Relaxed crystal structures

CaNiAl9 (P63/mmc), relaxed in r2SCAN:
{"group": "P6_3/mmc", "cell": {"a": 7.516, "c": 7.907}, "sites": [["Ca", "2b", 0, 0, 0.25], ["Ni", "2c", "1/3", "2/3", 0.25], ["Al", "6h", 0.5229, 0.0458, 0.25], ["Al", "12k", 0.2088, 0.4176, 0.0163]]}

CaNiN (P4/mmm), relaxed in r2SCAN:
{"group": "P4/mmm", "cell": {"a": 3.561, "c": 3.501}, "sites": [["Ca", "1d", 0.5, 0.5, 0.5], ["Ni", "1a", 0, 0, 0], ["N", "1b", 0, 0, 0.5]]}

Ca2NiN2 (I4/mmm), relaxed in r2SCAN:
{"group": "I4/mmm", "cell": {"a": 3.558, "c": 12.084}, "sites": [["Ca", "4e", 0, 0, 0.3473], ["Ni", "2a", 0, 0, 0], ["N", "4e", 0, 0, 0.1444]]}

CaNiC (P4/mmm), relaxed in r2SCAN:
{"group": "P4/mmm", "cell": {"a": 3.677, "c": 3.548}, "sites": [["Ca", "1d", 0.5, 0.5, 0.5], ["Ni", "1a", 0, 0, 0], ["C", "1b", 0, 0, 0.5]]}

CaNi2Al3 (P6/mmm), relaxed in PBEsol:
{"group": "P6/mmm", "cell": {"a": 5.332, "c": 3.885}, "sites": [["Ca", "1a", 0, 0, 0], ["Ni", "2c", "1/3", "2/3", 0], ["Al", "3g", 0.5, 0, 0.5]]}

CaNiCu4 (P-6m2), relaxed in PBEsol:
{"group": "P-6m2", "cell": {"a": 4.963, "c": 3.969}, "sites": [["Ca", "1a", 0, 0, 0], ["Ni", "1c", "1/3", "2/3", 0], ["Cu", "1e", "2/3", "1/3", 0], ["Cu", "3k", 0.4991, 0.5009, 0.5]]}

CaMg3Ni2 (P6/mmm), relaxed in PBEsol:
{"group": "P6/mmm", "cell": {"a": 5.757, "c": 3.992}, "sites": [["Ca", "1a", 0, 0, 0], ["Ni", "2c", "1/3", "2/3", 0], ["Mg", "3g", 0.5, 0, 0.5]]}

CaNi3Zn2 (P6/mmm), relaxed in r2SCAN:
{"group": "P6/mmm", "cell": {"a": 5.114, "c": 3.851}, "sites": [["Ca", "1a", 0, 0, 0], ["Zn", "2c", "1/3", "2/3", 0], ["Ni", "3g", 0.5, 0, 0.5]]}

CaNi3Zn2 (P6/mmm), relaxed in r2SCAN:
{"group": "P6/mmm", "cell": {"a": 8.842, "c": 3.884}, "sites": [["Ca", "1a", 0, 0, 0], ["Ca", "2d", "1/3", "2/3", 0.5], ["Ni", "6l", 0.1819, 0.3638, 0], ["Ni", "3f", 0.5, 0, 0], ["Zn", "6k", 0.3145, 0, 0.5]]}

CaNi3Zn2 (Cmmm), relaxed in r2SCAN:
{"group": "Cmmm", "cell": {"a": 5.161, "b": 8.54, "c": 3.957}, "sites": [["Ca", "2a", 0, 0, 0], ["Ni", "4i", 0, 0.3431, 0], ["Ni", "2c", 0.5, 0, 0.5], ["Zn", "4f", 0.25, 0.25, 0.5]]}

CaNi3Zn2 (P-62m), relaxed in r2SCAN:
{"group": "P-62m", "cell": {"a": 8.734, "c": 3.986}, "sites": [["Ca", "1a", 0, 0, 0], ["Ca", "2d", "1/3", "2/3", 0.5], ["Ni", "6j", 0.1823, 0.3576, 0], ["Ni", "3g", 0.6973, 0, 0.5], ["Zn", "3f", 0.4996, 0, 0], ["Zn", "3g", 0.2834, 0, 0.5]]}
